Relaxed structures from a DFT study of these cases:
- an O vacancy with added H near the interface of amorphous HfO2 on amorphous InGaZn4O7
- an O vacancy near the interface of amorphous HfO2 on amorphous InGaZn4O7

They can include metastable forms and reference structures, such as a clean host or a free molecule. Learned potentials proposed many of the starting structures, and made any amorphous part.

A periodic cell (Ga11HHf40In11O156Zn44, charge +3), relaxed in r2SCAN:
263
Lattice="11 0 0 0 11 0 0 0 26.5684" pbc="T T T"
O 4.352 8.598 0.133
O 2.907 6.488 0.632
O 10.897 7.144 0.575
In 1.548 2.538 0.798
O 9.693 9.539 0.885
O 6.724 8.996 0.953
Zn 0.15 10.819 1.064
Zn 7.307 7.144 1.154
O 6.149 5.573 1.3
Zn 5.891 1.802 1.435
O 1.31 4.477 1.448
Zn 2.823 8.373 1.456
O 1.823 9.966 1.537
In 7.962 10.532 1.607
O 5.147 10.993 1.559
Zn 4.399 6.042 1.94
O 10.897 1.612 1.981
Zn 3.301 0.048 2.181
Zn 10.162 7.981 2.199
O 7.814 1.466 2.306
O 2.659 1.877 2.436
O 5.454 3.243 2.609
O 8.934 4.155 2.616
Zn 5.511 9.169 2.583
Ga 9.328 2.388 2.723
Zn 6.96 4.393 2.657
O 8.423 7.278 2.788
O 4.212 7.811 2.857
Zn 1.482 5.172 3.202
O 3.462 5.416 3.576
O 0.139 6.52 3.635
O 7.051 9.975 3.606
Zn 1.005 1.848 3.684
In 3.758 3.226 3.716
O 10.272 9.183 3.916
O 4.024 10.569 4.023
In 9.092 5.71 4.089
Zn 5.807 0.286 4.384
O 1.743 3.52 4.412
Zn 8.216 8.681 4.435
O 9.981 1.895 4.469
O 7.148 4.882 4.59
Ga 3.621 7.039 4.577
O 2.212 8.366 4.586
Zn 10.157 10.966 4.673
Ga 0.43 7.964 4.754
O 5.033 2.074 5.042
O 1.305 0.312 5.082
Ga 2.762 10.038 5.181
Zn 6.399 3.366 5.409
O 8.327 7.197 5.66
O 5.076 7.373 5.664
O 10.097 4.952 5.84
Zn 1.083 4.664 5.885
Zn 6.58 6.157 6.026
Zn 9.594 3.061 6.063
O 8.937 10.441 6.093
O 2.409 6.081 6.193
O 6.03 10.871 6.397
Ga 1.227 1.329 6.647
O 0.145 7.947 6.572
Zn 5.414 8.992 6.649
O 7.796 2.426 6.721
Zn 4.694 1.33 6.781
O 5.438 4.505 6.846
Ga 7.717 0.517 6.927
O 0.481 2.966 6.908
O 3.319 9.49 6.905
Zn 3.789 5.311 7.324
In 9.543 6.548 7.289
Zn 10.208 9.57 7.299
O 2.889 1.122 7.441
Zn 2.047 7.689 7.482
O 0.224 0.223 7.745
O 7.745 5.471 7.941
O 6.413 8.334 8.241
In 6.678 3.622 8.359
O 5.258 2.038 8.542
Ga 2.706 10.446 8.51
Zn 0.674 3.874 8.675
O 10.792 5.602 8.736
O 3.583 6.888 8.666
O 9.416 8.392 8.695
O 7.751 0.282 8.752
O 2.65 4.103 8.842
O 1.578 9.023 8.927
Zn 3.349 2.322 9.225
Zn 4.682 8.357 9.289
Ga 0.324 0.91 9.459
In 6.824 6.456 9.494
Zn 5.797 0.522 9.576
In 7.74 9.358 9.745
O 4.256 10.23 9.656
O 10.727 2.58 9.788
O 2.122 0.761 9.896
O 5.422 4.916 9.998
In 10.921 8.898 10.196
In 3.348 5.535 10.251
O 7.431 3.092 10.394
O 10.212 10.876 10.439
Zn 8.31 1.313 10.471
Ga 10.349 5.899 10.467
O 6.167 8.04 10.707
O 8.484 6.108 10.846
O 6.891 10.993 11.099
O 4.101 2.079 11.16
O 0.504 7.16 11.151
Zn 5.631 3.356 11.264
O 8.983 8.895 11.443
Zn 8.466 4.257 11.597
In 3.456 10.99 11.615
Zn 10.773 2.581 11.732
O 10.474 4.525 11.71
O 3.757 7.045 11.761
O 2.398 4.721 12.016
O 1.791 9.806 12.115
Zn 2.049 7.903 12.212
O 9.142 1.542 12.35
Zn 2.685 2.842 12.251
Ga 5.275 7.946 12.312
Zn 9.559 10.568 12.299
Zn 8.413 7.397 12.46
O 4.821 9.649 12.817
O 1.141 1.92 12.9
Zn 6.509 10.81 12.968
O 5.168 4.06 13.074
Zn 0.613 5.318 13.091
Zn 3.673 5.51 13.268
O 6.612 7.147 13.316
O 8.208 4.099 13.531
O 3.859 0.867 13.702
Zn 6.556 5.175 13.837
O 1.469 6.924 13.829
Zn 1.271 10.556 13.815
O 6.609 1.623 13.879
Ga 8.341 2.28 13.891
O 9.53 6.666 13.881
O 10.315 9.898 13.945
O 7.438 9.645 14.209
Zn 10.797 8.027 14.318
Hf 4.798 2.427 14.483
O 10.917 4.196 14.628
O 4.224 6.771 14.608
O 2.886 3.319 14.694
Zn 4.219 10.146 14.699
Hf 1 2.487 14.915
O 2.49 9.422 15.109
O 9.513 1.652 15.231
Hf 9.289 5.239 15.312
H 4.76 5.358 15.397
Hf 6.711 7.939 15.358
O 1.129 0.573 15.453
O 7.301 5.957 15.487
Hf 8.896 10.382 15.453
Hf 2.524 7.338 15.614
O 5.04 4.466 15.767
O 0.577 7.901 16.137
O 5.389 9.39 16.148
O 8.437 8.45 16.223
O 8.099 3.842 16.255
O 4.747 1.925 16.419
O 7.604 0.568 16.54
O 2.57 5.679 16.688
O 1.506 2.918 16.819
O 10.317 9.977 16.764
Hf 1.383 10.095 16.905
Hf 3.249 3.942 16.954
O 9.691 6.021 17.109
O 5.779 6.959 17.065
Hf 8.776 2.207 17.247
Hf 6.552 4.949 17.353
O 2.923 8.438 17.42
Hf 10.131 7.955 17.575
Hf 5.937 0.864 17.698
Hf 4.788 8.442 17.94
O 1.873 0.566 18.117
O 10.176 3.519 18.128
O 7.067 2.747 18.209
O 10.074 1.011 18.356
O 4.757 4.337 18.361
Hf 0.782 2.159 18.595
O 0.531 9.117 18.662
O 4.919 10.326 18.667
O 7.609 5.815 18.808
O 8.757 8.668 18.98
O 7.423 0.399 19.111
O 2.232 3.872 19.125
Hf 9.5 5.125 19.23
O 0.146 6.56 19.228
O 5.091 1.734 19.363
Hf 9.201 10.644 19.668
O 5.558 7.696 19.757
Hf 4.12 3.397 20.128
O 8.598 3.584 20.357
Hf 1.549 5.519 20.358
Hf 7.592 7.732 20.356
Hf 4.336 0.086 20.495
Hf 7.138 2.073 20.464
Hf 1.118 8.848 20.495
O 0.523 2.006 20.583
O 2.411 10.365 20.603
O 2.589 7.384 20.653
O 10.786 4.63 20.879
O 8.898 1.12 20.996
O 8.868 6.396 21.003
O 10.805 10.353 21.037
O 3.265 1.752 21.106
O 5.849 3.584 21.116
O 8.243 9.549 21.31
O 3.337 4.861 21.351
O 6.046 0.612 21.507
Hf 4.584 7.422 21.632
Hf 9.924 2.754 21.67
O 4.669 9.5 21.768
Hf 1.549 0.794 21.906
O 10.929 7.912 22.047
O 6.619 8.021 22.194
O 1.26 5.803 22.457
O 5.63 5.923 22.528
Hf 10.013 5.961 22.637
O 7.71 2.59 22.677
Hf 6.499 10.068 22.734
O 1.473 3.027 22.865
Hf 9.861 9.893 22.883
O 10.771 1.071 23.041
Hf 6.408 4.15 23.038
O 1.478 9.681 22.972
O 10.126 3.959 23.312
Hf 2.713 4.436 23.294
O 3.532 7.451 23.356
O 8.121 5.504 23.51
Hf 1.485 7.646 23.489
O 4.515 3.458 23.632
O 8.211 10.876 23.586
O 2.518 0.861 23.718
O 8.843 8.209 23.743
Hf 7.027 7.145 24.129
O 5.659 0.61 24.262
O 10.878 6.729 24.541
O 5.998 8.941 24.52
Hf 0.339 2.466 24.571
Hf 7.653 1.497 24.679
O 2.365 5.748 24.823
O 10.705 9.721 24.783
Hf 4.045 1.829 24.874
O 7.088 3.564 25.027
Zn 9.006 4.146 25.037
Hf 1.798 10.422 24.972
O 9.427 2.078 25.207
O 5.527 6.081 25.184
O 2.07 8.426 25.295
O 2.307 3.014 25.379
Hf 3.861 7.177 25.45
Hf 9.793 8.142 25.69
O 10.881 4.135 25.792
O 3.589 0.033 25.852
O 8.102 7.092 25.926
O 0.829 0.927 26.025
Hf 5.495 10.184 26.14
O 7.209 0.417 26.347
Zn 5.824 4.401 26.312
O 4.974 2.627 26.434
Hf 1.028 5.679 26.426

A periodic cell (Ga11HHf40In11O156Zn44, charge +3), relaxed in r2SCAN:
263
Lattice="11 0 0 0 11 0 0 0 26.5684" pbc="T T T"
O 4.375 8.588 0.14
O 10.91 7.136 0.596
O 2.92 6.485 0.667
In 1.577 2.533 0.805
O 9.718 9.528 0.917
O 6.749 8.984 0.961
Zn 0.169 10.817 1.087
Zn 7.335 7.135 1.171
O 6.178 5.567 1.304
Zn 5.903 1.803 1.45
O 1.332 4.467 1.468
Zn 2.855 8.373 1.492
O 1.861 9.974 1.509
In 7.984 10.53 1.613
O 5.18 10.988 1.558
O 10.921 1.612 1.985
Zn 4.435 6.034 1.97
Zn 3.333 0.052 2.188
Zn 10.188 7.976 2.233
O 7.835 1.473 2.29
O 2.684 1.877 2.446
O 5.458 3.266 2.588
O 8.961 4.154 2.634
Zn 5.543 9.163 2.599
Ga 9.351 2.385 2.729
Zn 6.987 4.389 2.672
O 8.446 7.27 2.808
O 4.244 7.808 2.877
Zn 1.511 5.175 3.221
O 3.488 5.419 3.6
O 7.092 9.973 3.608
Zn 1.025 1.856 3.694
In 3.788 3.225 3.734
O 0.162 6.519 3.662
O 10.292 9.18 3.949
O 4.052 10.57 4.028
In 9.117 5.707 4.12
Zn 5.846 0.271 4.395
O 1.772 3.522 4.433
O 10.009 1.894 4.472
Zn 8.243 8.674 4.45
O 7.171 4.891 4.595
Ga 3.636 7.042 4.613
O 2.225 8.372 4.566
Zn 10.182 10.965 4.709
Ga 0.451 7.961 4.793
O 5.084 2.072 5.031
O 1.337 0.322 5.09
Ga 2.782 10.034 5.178
Zn 6.437 3.371 5.438
O 8.351 7.204 5.69
O 5.098 7.4 5.687
Zn 1.112 4.678 5.902
O 10.125 4.965 5.877
Zn 6.601 6.173 6.038
Zn 9.628 3.064 6.073
O 2.44 6.109 6.196
O 8.991 10.468 6.152
O 6.078 10.842 6.396
O 0.173 7.954 6.612
Ga 1.274 1.34 6.652
O 7.839 2.441 6.722
Zn 5.426 8.989 6.723
Zn 4.744 1.293 6.76
O 5.488 4.555 6.838
O 0.506 2.962 6.918
O 3.306 9.488 6.908
Ga 7.74 0.534 6.967
Zn 3.813 5.31 7.329
In 9.563 6.568 7.339
Zn 10.233 9.576 7.371
O 2.938 1.134 7.452
Zn 2.066 7.684 7.539
O 0.341 0.194 7.778
O 7.773 5.524 8.009
O 6.427 8.351 8.336
O 5.366 2.048 8.448
In 6.717 3.674 8.37
Ga 2.688 10.448 8.495
Zn 0.75 3.893 8.677
O 2.725 4.12 8.724
O 3.615 6.899 8.716
O 7.806 0.302 8.782
O 10.866 5.629 8.766
O 9.464 8.406 8.775
O 1.614 9.004 9.004
Zn 3.441 2.359 9.131
Zn 4.691 8.364 9.406
Ga 0.335 0.937 9.473
In 6.827 6.508 9.575
O 4.261 10.248 9.616
Zn 5.751 0.648 9.712
O 10.763 2.62 9.785
In 7.742 9.387 9.789
O 2.128 0.787 9.926
O 5.477 4.913 9.996
In 3.42 5.496 10.254
In 10.976 8.922 10.316
Zn 8.333 1.367 10.427
O 7.453 3.128 10.404
Ga 10.388 5.897 10.486
O 10.235 10.898 10.457
O 4.297 1.982 10.942
O 8.522 6.127 10.86
O 6.096 8.056 10.854
O 6.952 0.009 11.121
Zn 5.645 3.385 11.3
O 0.487 7.145 11.296
O 8.985 8.918 11.502
In 3.398 10.902 11.516
Zn 8.471 4.274 11.611
Zn 10.816 2.643 11.731
O 2.446 4.424 11.758
O 10.475 4.553 11.766
O 3.787 6.911 11.927
Zn 2.773 2.582 12.114
O 1.708 9.719 12.104
O 9.144 1.629 12.321
Zn 2.084 7.823 12.266
Zn 9.45 10.656 12.264
Zn 8.419 7.376 12.456
Ga 5.206 7.963 12.556
O 4.751 9.798 12.796
O 1.098 1.896 12.932
Zn 6.496 10.805 12.96
O 5.118 4.095 13.129
Zn 0.374 5.518 13.21
Zn 3.374 5.198 13.287
O 3.647 1.185 13.417
O 6.698 7.12 13.36
O 8.184 4.143 13.549
Zn 1.103 10.732 13.706
O 6.592 1.68 13.779
O 9.7 6.601 13.822
Ga 8.341 2.314 13.879
Zn 6.508 5.188 13.866
O 1.937 6.544 13.878
O 10.203 10.023 13.937
O 7.234 9.685 14.358
Hf 4.856 2.401 14.523
O 4.577 7.8 14.638
Zn 10.39 8.193 14.574
Zn 4.065 10.533 14.601
O 10.883 4.177 14.712
O 2.924 3.562 14.756
Hf 1.095 2.588 14.901
O 2.413 9.615 14.971
O 9.409 1.606 15.232
Hf 9.246 5.222 15.353
Hf 2.709 7.67 15.444
Hf 6.591 7.894 15.441
O 1.085 0.686 15.466
Hf 8.807 10.435 15.463
O 7.255 5.936 15.563
O 4.733 0.889 15.958
O 5.136 3.806 16.018
O 0.664 7.964 16.034
O 8.635 8.327 15.996
O 8.119 3.802 16.241
O 7.542 0.598 16.539
O 2.456 5.913 16.734
O 10.286 10.005 16.758
O 1.654 2.96 16.85
Hf 3.281 4.094 16.94
O 5.954 9.315 16.874
Hf 1.356 10.194 16.883
O 5.464 6.721 17.015
H 1.54 5.976 17.061
O 9.806 6.019 17.08
Hf 8.686 2.179 17.295
O 2.98 8.613 17.288
Hf 6.52 4.831 17.37
Hf 10.174 7.974 17.543
Hf 5.833 0.344 17.641
O 1.845 0.604 18.138
O 10.183 3.525 18.118
Hf 4.758 8.237 18.097
O 10.065 1.027 18.349
O 7.127 2.935 18.329
O 4.676 4.412 18.42
Hf 0.763 2.21 18.603
O 0.578 9.114 18.628
O 7.655 5.852 18.73
O 8.787 8.652 18.924
O 4.778 10.107 18.908
O 7.414 0.389 19.019
O 2.192 3.935 19.138
O 5.012 1.637 19.184
Hf 9.503 5.121 19.228
O 0.211 6.536 19.19
Hf 9.212 10.639 19.65
O 5.598 7.527 19.825
Hf 4.1 3.349 20.109
Hf 7.627 7.722 20.345
Hf 7.126 2.076 20.361
O 8.581 3.629 20.395
Hf 1.562 5.513 20.416
Hf 1.131 8.843 20.484
Hf 4.314 0.093 20.566
O 0.494 2.024 20.581
O 2.636 7.388 20.627
O 2.388 10.368 20.674
O 8.876 1.14 20.919
O 10.774 4.652 20.912
O 8.89 6.404 20.993
O 10.79 10.333 21.023
O 3.237 1.772 21.109
O 5.822 3.515 21.101
O 8.239 9.547 21.267
O 3.344 4.811 21.369
O 6.074 0.611 21.463
Hf 9.876 2.762 21.688
Hf 4.618 7.404 21.689
O 4.686 9.482 21.816
Hf 1.517 0.818 21.92
O 10.97 7.866 22.015
O 6.653 8.001 22.199
O 1.292 5.781 22.499
O 5.646 5.897 22.577
O 7.764 2.583 22.68
Hf 10.02 5.957 22.654
Hf 6.532 10.063 22.712
O 1.482 2.996 22.876
Hf 9.907 9.859 22.908
O 10.75 1.071 23.043
Hf 6.429 4.108 23.024
O 1.395 9.668 23.01
O 10.144 3.957 23.337
Hf 2.73 4.398 23.325
O 3.537 7.436 23.388
O 8.135 5.492 23.503
Hf 1.497 7.628 23.51
O 4.541 3.431 23.633
O 8.247 10.862 23.565
O 2.538 0.819 23.71
O 8.891 8.176 23.729
Hf 7.043 7.128 24.142
O 5.689 0.607 24.238
O 6.055 8.945 24.515
Hf 0.342 2.462 24.585
O 10.9 6.723 24.559
Hf 7.678 1.473 24.675
O 10.689 9.737 24.832
Hf 4.07 1.802 24.874
O 2.385 5.721 24.857
O 7.098 3.551 25.016
Hf 1.808 10.412 24.999
Zn 9.016 4.134 25.051
O 9.438 2.074 25.232
O 5.545 6.09 25.216
O 2.075 8.415 25.312
O 2.33 2.998 25.365
Hf 3.866 7.154 25.485
Hf 9.813 8.133 25.717
O 3.62 0.013 25.846
O 10.902 4.125 25.812
O 8.123 7.083 25.931
O 0.85 0.93 26.035
Hf 5.527 10.162 26.143
O 7.244 0.384 26.33
Zn 5.844 4.388 26.321
O 4.998 2.607 26.429
Hf 1.046 5.67 26.454

A periodic cell (Ga11HHf40In11O156Zn44, charge +3), relaxed in r2SCAN:
263
Lattice="11 0 0 0 11 0 0 0 26.5684" pbc="T T T"
O 4.366 8.583 0.126
O 10.897 7.128 0.58
O 2.909 6.478 0.656
In 1.574 2.516 0.81
O 6.743 8.981 0.943
O 9.712 9.524 0.891
Zn 0.172 10.802 1.08
Zn 7.325 7.131 1.152
O 6.17 5.563 1.299
Zn 5.897 1.79 1.434
O 1.324 4.456 1.465
Zn 2.847 8.366 1.476
O 1.849 9.96 1.548
In 7.979 10.525 1.592
O 5.164 10.977 1.552
O 10.922 1.597 1.982
Zn 4.426 6.032 1.957
Zn 3.327 0.037 2.206
Zn 10.188 7.972 2.215
O 7.834 1.461 2.286
O 2.682 1.865 2.451
O 5.463 3.248 2.583
O 8.962 4.143 2.614
Zn 5.538 9.157 2.581
Ga 9.351 2.374 2.719
Zn 6.986 4.378 2.656
O 8.445 7.259 2.787
O 4.237 7.804 2.864
Zn 1.51 5.167 3.215
O 3.488 5.411 3.589
O 0.163 6.518 3.645
O 7.09 9.962 3.594
Zn 1.023 1.844 3.699
In 3.789 3.217 3.726
O 10.285 9.175 3.936
O 4.056 10.561 4.042
In 9.123 5.693 4.097
Zn 5.853 0.269 4.383
O 1.775 3.514 4.426
Zn 8.236 8.649 4.415
O 10.007 1.887 4.463
O 7.178 4.874 4.579
Ga 3.635 7.036 4.598
O 2.227 8.367 4.574
Zn 10.173 10.957 4.702
Ga 0.449 7.96 4.777
O 5.082 2.064 5.028
O 1.336 0.31 5.097
Ga 2.784 10.026 5.19
Zn 6.44 3.36 5.427
O 8.355 7.191 5.667
O 5.105 7.391 5.662
Zn 1.117 4.662 5.896
O 10.134 4.952 5.855
Zn 6.604 6.159 6.011
Zn 9.63 3.054 6.066
O 2.442 6.096 6.186
O 9.003 10.476 6.164
O 6.088 10.841 6.386
O 0.174 7.947 6.598
Ga 1.273 1.324 6.662
O 7.841 2.433 6.72
Zn 5.447 8.988 6.672
Zn 4.739 1.279 6.754
O 5.495 4.547 6.829
O 0.504 2.947 6.913
O 3.315 9.479 6.92
Ga 7.744 0.53 6.975
Zn 3.811 5.285 7.314
In 9.576 6.553 7.31
Zn 10.241 9.567 7.368
O 2.939 1.12 7.461
Zn 2.067 7.67 7.525
O 0.359 0.172 7.796
O 7.799 5.487 7.972
O 6.443 8.34 8.283
O 5.363 2.031 8.441
In 6.72 3.649 8.358
Ga 2.684 10.434 8.514
Zn 0.754 3.879 8.675
O 2.73 4.105 8.711
O 10.868 5.617 8.75
O 3.619 6.878 8.695
O 7.802 0.3 8.794
O 9.46 8.39 8.763
O 1.617 8.976 9.004
Zn 3.437 2.344 9.135
Zn 4.696 8.357 9.313
Ga 0.348 0.92 9.492
In 6.846 6.49 9.504
O 4.263 10.219 9.645
Zn 5.73 0.652 9.731
O 10.781 2.605 9.787
In 7.746 9.385 9.769
O 2.141 0.759 9.945
O 5.487 4.918 9.977
In 3.427 5.484 10.242
In 10.969 8.903 10.304
O 7.442 3.117 10.399
Zn 8.3 1.352 10.456
Ga 10.374 5.886 10.464
O 10.241 10.877 10.462
O 8.503 6.117 10.84
O 6.127 8.045 10.77
O 4.306 1.975 10.94
O 6.913 10.984 11.138
Zn 5.636 3.396 11.296
O 0.464 7.133 11.29
O 8.969 8.908 11.493
Zn 8.456 4.262 11.608
In 3.427 10.869 11.557
Zn 10.812 2.627 11.736
O 2.47 4.409 11.739
O 10.452 4.537 11.738
O 3.791 6.912 11.926
Zn 2.771 2.561 12.11
O 1.735 9.701 12.12
O 9.13 1.616 12.327
Zn 2.072 7.804 12.277
Zn 9.448 10.641 12.262
Zn 8.394 7.359 12.43
Ga 5.25 7.95 12.403
O 1.109 1.887 12.922
O 4.76 9.692 12.911
Zn 6.473 10.816 12.995
O 5.112 4.118 13.117
Zn 0.297 5.51 13.197
Zn 3.346 5.201 13.294
O 3.7 1.133 13.403
O 6.651 7.193 13.376
O 8.167 4.14 13.542
Zn 1.147 10.671 13.739
O 6.584 1.686 13.796
O 1.86 6.513 13.836
O 9.626 6.581 13.826
Ga 8.333 2.32 13.892
Zn 6.5 5.203 13.868
O 10.231 10.019 13.922
O 7.345 9.724 14.342
Hf 4.845 2.445 14.529
Zn 10.264 8.198 14.547
O 2.913 3.503 14.736
O 10.842 4.173 14.68
Zn 3.998 10.57 14.693
Hf 1.06 2.583 14.9
O 4.471 7.386 14.853
O 2.428 9.537 15.029
O 9.451 1.611 15.22
Hf 9.228 5.197 15.393
Hf 6.727 7.974 15.447
O 1.138 0.671 15.457
O 7.267 5.945 15.519
H 4.686 6.662 15.476
Hf 8.883 10.532 15.46
Hf 2.414 7.519 15.556
O 4.683 0.977 15.995
O 5.154 3.875 15.997
O 0.499 7.838 16.014
O 8.626 8.345 16.038
O 8.096 3.767 16.249
O 7.519 0.636 16.494
O 2.826 5.936 16.681
O 5.786 9.388 16.702
O 10.321 9.982 16.723
O 1.533 3.044 16.825
Hf 3.259 4.124 16.943
Hf 1.377 10.234 16.936
O 5.684 6.825 17.078
O 9.69 6.005 17.153
Hf 8.634 2.179 17.393
Hf 6.514 4.864 17.394
O 2.872 8.634 17.356
Hf 5.819 0.367 17.602
Hf 10.157 7.952 17.607
Hf 4.698 8.259 18.041
O 1.891 0.668 18.132
O 10.114 3.519 18.197
O 10.098 1.007 18.314
O 7.142 3.053 18.414
O 4.698 4.431 18.423
Hf 0.755 2.256 18.582
O 0.514 9.173 18.655
O 7.608 5.904 18.832
O 7.475 0.538 18.942
O 8.711 8.699 18.89
O 4.886 10.084 18.907
O 4.997 1.641 19.149
O 2.192 3.943 19.122
O 0.142 6.614 19.232
Hf 9.455 5.148 19.272
Hf 9.217 10.657 19.651
O 5.521 7.551 19.798
Hf 4.094 3.359 20.087
Hf 7.574 7.708 20.298
Hf 7.128 2.115 20.407
Hf 1.55 5.54 20.381
Hf 4.313 0.097 20.535
O 8.554 3.686 20.497
Hf 1.115 8.852 20.496
O 0.51 2.04 20.571
O 2.606 7.403 20.621
O 2.381 10.381 20.625
O 8.891 1.173 20.911
O 10.78 4.665 20.9
O 8.886 6.457 21.009
O 10.783 10.357 21.027
O 3.248 1.774 21.107
O 5.787 3.524 21.118
O 8.217 9.569 21.241
O 3.323 4.831 21.341
O 6.076 0.604 21.425
Hf 9.914 2.778 21.687
Hf 4.595 7.419 21.671
O 4.658 9.5 21.81
Hf 1.524 0.821 21.904
O 10.942 7.91 22.04
O 6.629 8.011 22.166
O 1.275 5.811 22.472
O 5.63 5.911 22.563
O 7.703 2.558 22.69
Hf 10 5.974 22.656
Hf 6.517 10.065 22.691
O 1.466 3.021 22.875
Hf 9.88 9.861 22.889
O 10.753 1.08 23.034
Hf 6.411 4.122 23.032
O 1.445 9.678 22.976
O 10.128 3.967 23.335
Hf 2.716 4.429 23.291
O 3.515 7.425 23.377
O 8.114 5.492 23.494
Hf 1.478 7.645 23.508
O 4.516 3.455 23.641
O 8.228 10.857 23.56
O 2.52 0.85 23.704
O 8.863 8.173 23.715
Hf 7.021 7.132 24.117
O 5.669 0.613 24.224
O 10.881 6.719 24.549
O 6.036 8.947 24.495
Hf 0.336 2.46 24.587
Hf 7.659 1.48 24.659
O 2.362 5.718 24.847
O 10.698 9.707 24.786
Hf 4.055 1.816 24.867
O 7.089 3.557 25.02
Hf 1.807 10.419 24.972
Zn 9.004 4.132 25.052
O 9.426 2.067 25.214
O 5.531 6.086 25.201
O 2.07 8.423 25.306
O 2.309 2.988 25.39
Hf 3.851 7.149 25.471
Hf 9.797 8.126 25.701
O 3.606 0.014 25.833
O 10.879 4.12 25.812
O 8.107 7.077 25.912
O 0.833 0.908 26.025
Hf 5.51 10.162 26.126
O 7.218 0.391 26.325
Zn 5.831 4.39 26.316
O 4.986 2.609 26.425
Hf 1.032 5.655 26.449
